Relaxed structures: Pm-3m BaMoO3(111) on P63/mmc Nd(0001)

3 cells of BaMoO3(111) on 7 of Nd(0001), with [11-2] along [5-4-10]; the film is strained by −1.1% and −1.1% in the plane and +0.9% along its normal. The learned potential PET-MAD placed the film on the substrate, for up to three pairs of terminations. DFT then relaxed up to 6 Å on each side of the interface, with the rest of the substrate held and the rest of the film rigid, and the same atoms of each slab alone.

The strained slab of Pm-3m BaMoO3(111) alone (15 Ba, 15 Mo and 45 O atoms), relaxed in r2SCAN+rVV10:
75
Lattice="-1.8454 9.5887 0 -7.3814 -6.3925 0 0 0 24" pbc="T T F"
Mo -4.569 -1.502 6.894
Mo -8.257 2.757 6.894
Mo -2.72 3.827 6.895
O -6.744 -5.156 7.546
O -5.869 -2.616 7.539
O -2.949 -2.062 7.523
O -4.9 0.177 7.54
O -6.635 2.199 7.52
O -4.019 2.716 7.543
O -1.1 3.259 7.517
O -3.06 5.504 7.539
O -2.182 8.042 7.538
Ba -7.647 -0.434 7.828
Ba -2.112 0.63 7.822
Ba -5.803 4.892 7.824
Mo -7.03 -3.633 8.82
Mo -5.184 1.696 8.821
Mo -3.342 7.024 8.82
O -5.465 -4.173 10.017
O -7.34 -2.013 10.014
O -1.803 -0.947 10.016
O -6.43 0.617 10.015
O -3.62 1.153 10.016
O -0.894 1.682 10.016
O -5.495 3.314 10.015
O -4.584 5.944 10.017
O -1.776 6.481 10.013
Ba -4.566 -1.502 10.15
Ba -8.257 2.76 10.148
Ba -2.721 3.825 10.15
Mo -7.64 -0.437 11.248
Mo -2.104 0.629 11.248
Mo -5.794 4.89 11.248
Ba -7.024 -3.633 12.405
O -4.257 -3.102 12.404
O -6.103 -0.966 12.406
O -3.331 -0.439 12.404
O -0.567 0.099 12.406
O -7.948 1.16 12.404
Ba -5.179 1.694 12.405
O -2.412 2.225 12.404
O -7.022 3.823 12.404
O -4.258 4.361 12.406
O -1.486 4.889 12.404
Ba -3.333 7.021 12.405
Mo -4.565 -1.501 13.546
Mo -8.255 2.76 13.546
Mo -2.719 3.826 13.546
O -6.713 -5.245 14.716
O -5.786 -2.558 14.716
O -3.037 -2.032 14.717
O -4.867 0.083 14.716
O -6.728 2.23 14.717
O -3.94 2.769 14.716
O -1.192 3.295 14.717
O -3.022 5.41 14.716
O -2.095 8.097 14.716
Ba -7.64 -0.436 14.809
Ba -2.104 0.63 14.809
Ba -5.795 4.891 14.809
Mo -7.027 -3.631 16.057
Mo -5.181 1.696 16.057
Mo -3.336 7.023 16.057
O -5.544 -4.142 16.937
O -7.323 -2.094 16.943
O -1.787 -1.028 16.943
O -6.362 0.665 16.94
O -3.698 1.185 16.937
O -0.826 1.73 16.94
O -5.478 3.233 16.943
O -4.517 5.992 16.94
O -1.853 6.512 16.937
Ba -4.563 -1.499 17.12
Ba -8.254 2.762 17.12
Ba -2.718 3.828 17.12

The interface (15 Ba, 15 Mo, 28 Nd and 45 O atoms), relaxed in r2SCAN+rVV10:
103
Lattice="-1.8454 9.5887 0 -7.3814 -6.3925 0 0 0 34.56" pbc="T T F"
Nd -7.37 -4.271 6.669
Nd -5.524 -1.075 6.669
Nd -1.834 -1.075 6.669
Nd -7.37 2.121 6.669
Nd -3.679 2.121 6.669
Nd -5.524 5.317 6.669
Nd -1.834 5.317 6.669
Nd -5.52 -3.207 9.486
Nd -7.366 -0.011 9.486
Nd -3.675 -0.011 9.486
Nd -9.211 3.185 9.486
Nd -5.52 3.185 9.486
Nd -1.83 3.185 9.486
Nd -3.675 6.381 9.486
Nd -4.021 -1.982 12.312
Nd -3.654 3.855 12.329
Nd -1.529 7.586 12.328
Nd -1.764 0.896 12.432
Nd -7.501 -2.238 12.51
Nd -7.327 4.359 12.453
Nd -5.537 1.035 13.114
Nd -3.705 6.373 14.001
Nd -7.953 -0.925 15.586
Nd -2.6 -0.048 15.582
Nd -6.035 4.15 15.583
Nd -8.64 2.211 15.949
Nd -2.97 3.175 15.95
Nd -4.963 -2.221 15.957
O -4.601 -3.855 17.502
O -6.524 -1.572 17.529
O -3.663 -1.026 17.509
O -1.018 -0.484 17.487
O -8.27 0.483 17.511
O -2.758 1.511 17.531
O -7.308 3.233 17.533
O -4.661 3.714 17.508
O -1.744 4.319 17.496
Ba -7.373 -4.271 17.752
Ba -5.529 1.058 17.798
Ba -3.68 6.383 17.752
Mo -7.985 -1.07 18.792
Mo -2.458 -0.009 18.788
Mo -6.139 4.247 18.794
Ba -4.909 -2.141 19.889
O -1.222 1.051 19.948
Ba -8.602 2.121 19.888
Ba -3.064 3.185 19.888
O -5.826 -4.806 19.956
O -7.68 -2.67 19.951
O -2.144 -1.607 19.958
O -6.764 -0.011 19.983
O -3.981 0.515 19.985
O -5.828 2.661 19.982
O -4.91 5.313 19.959
O -2.137 5.85 19.966
Mo -7.372 -4.272 21.118
Mo -5.526 1.054 21.143
Mo -3.681 6.382 21.114
O -7.066 -5.877 22.301
O -6.139 -3.202 22.302
O -3.382 -2.672 22.301
Ba -7.99 -1.078 22.329
O -5.219 -0.551 22.314
Ba -2.447 -0.012 22.327
O -7.073 1.591 22.311
O -4.292 2.125 22.314
O -1.537 2.656 22.299
Ba -6.142 4.255 22.329
O -3.375 4.778 22.304
O -2.448 7.452 22.303
Mo -4.913 -2.141 23.47
Mo -8.604 2.12 23.47
Mo -3.068 3.186 23.47
Ba -7.373 -4.273 24.579
Ba -5.528 1.054 24.579
Ba -3.683 6.381 24.579
O -4.606 -3.731 24.687
O -6.442 -1.614 24.69
O -3.691 -1.084 24.687
O -0.906 -0.549 24.69
O -8.297 0.531 24.687
O -2.761 1.597 24.687
O -7.381 3.178 24.687
O -4.597 3.713 24.69
O -1.845 4.243 24.687
Mo -7.991 -1.076 25.898
Mo -2.455 -0.01 25.898
Mo -6.146 4.251 25.898
Ba -4.916 -2.143 26.867
Ba -8.607 2.118 26.867
Ba -3.071 3.184 26.867
O -5.76 -4.839 27.166
O -7.702 -2.585 27.175
O -2.166 -1.52 27.175
O -6.834 -0.077 27.179
O -3.915 0.488 27.166
O -1.298 0.988 27.179
O -5.857 2.742 27.175
O -4.989 5.25 27.179
O -2.069 5.815 27.166
Mo -7.382 -4.274 27.832
Mo -5.536 1.053 27.832
Mo -3.691 6.38 27.832

The strained slab of Pm-3m BaMoO3(111) alone (15 Ba, 15 Mo and 45 O atoms), relaxed in r2SCAN+rVV10:
75
Lattice="-1.8454 9.5887 0 -7.3814 -6.3925 0 0 0 24" pbc="T T F"
Ba -7.363 -4.276 6.874
Ba -5.517 1.051 6.874
Ba -3.671 6.378 6.874
O -4.58 -3.807 7.059
O -6.5 -1.592 7.059
O -3.622 -1.038 7.059
O -0.964 -0.526 7.059
O -8.271 0.455 7.059
O -2.735 1.52 7.059
O -7.312 3.224 7.059
O -4.655 3.736 7.059
O -1.776 4.289 7.059
Mo -7.978 -1.08 7.965
Mo -2.442 -0.014 7.965
Mo -6.133 4.248 7.965
Ba -4.901 -2.145 9.168
Ba -8.592 2.116 9.168
Ba -3.056 3.182 9.168
O -5.83 -4.807 9.289
O -7.667 -2.689 9.288
O -2.131 -1.623 9.288
O -6.738 -0.008 9.288
O -3.984 0.52 9.289
O -1.202 1.058 9.288
O -5.821 2.638 9.288
O -4.893 5.319 9.288
O -2.139 5.847 9.289
Mo -7.361 -4.277 10.471
Mo -5.515 1.051 10.471
Mo -3.67 6.378 10.471
O -7.054 -5.875 11.621
O -6.131 -3.211 11.62
O -3.364 -2.677 11.622
Ba -7.975 -1.081 11.572
O -5.209 -0.548 11.621
Ba -2.439 -0.015 11.572
O -7.055 1.584 11.622
O -4.285 2.116 11.62
O -1.519 2.65 11.622
Ba -6.13 4.246 11.572
O -3.363 4.779 11.621
O -2.44 7.443 11.62
Mo -4.902 -2.145 12.766
Mo -8.593 2.117 12.766
Mo -3.057 3.182 12.766
Ba -7.363 -4.276 13.876
Ba -5.517 1.051 13.876
Ba -3.672 6.378 13.876
O -4.596 -3.734 13.983
O -6.431 -1.618 13.986
O -3.68 -1.088 13.984
O -0.895 -0.553 13.986
O -8.286 0.528 13.983
O -2.75 1.593 13.983
O -7.37 3.174 13.984
O -4.586 3.709 13.986
O -1.834 4.239 13.984
Mo -7.98 -1.079 15.194
Mo -2.444 -0.014 15.194
Mo -6.135 4.248 15.194
Ba -4.905 -2.147 16.163
Ba -8.596 2.115 16.163
Ba -3.06 3.18 16.163
O -5.749 -4.842 16.462
O -7.691 -2.589 16.471
O -2.155 -1.523 16.471
O -6.824 -0.081 16.475
O -3.904 0.485 16.462
O -1.288 0.984 16.475
O -5.846 2.738 16.471
O -4.978 5.246 16.475
O -2.059 5.812 16.462
Mo -7.371 -4.278 17.129
Mo -5.526 1.049 17.129
Mo -3.68 6.376 17.129
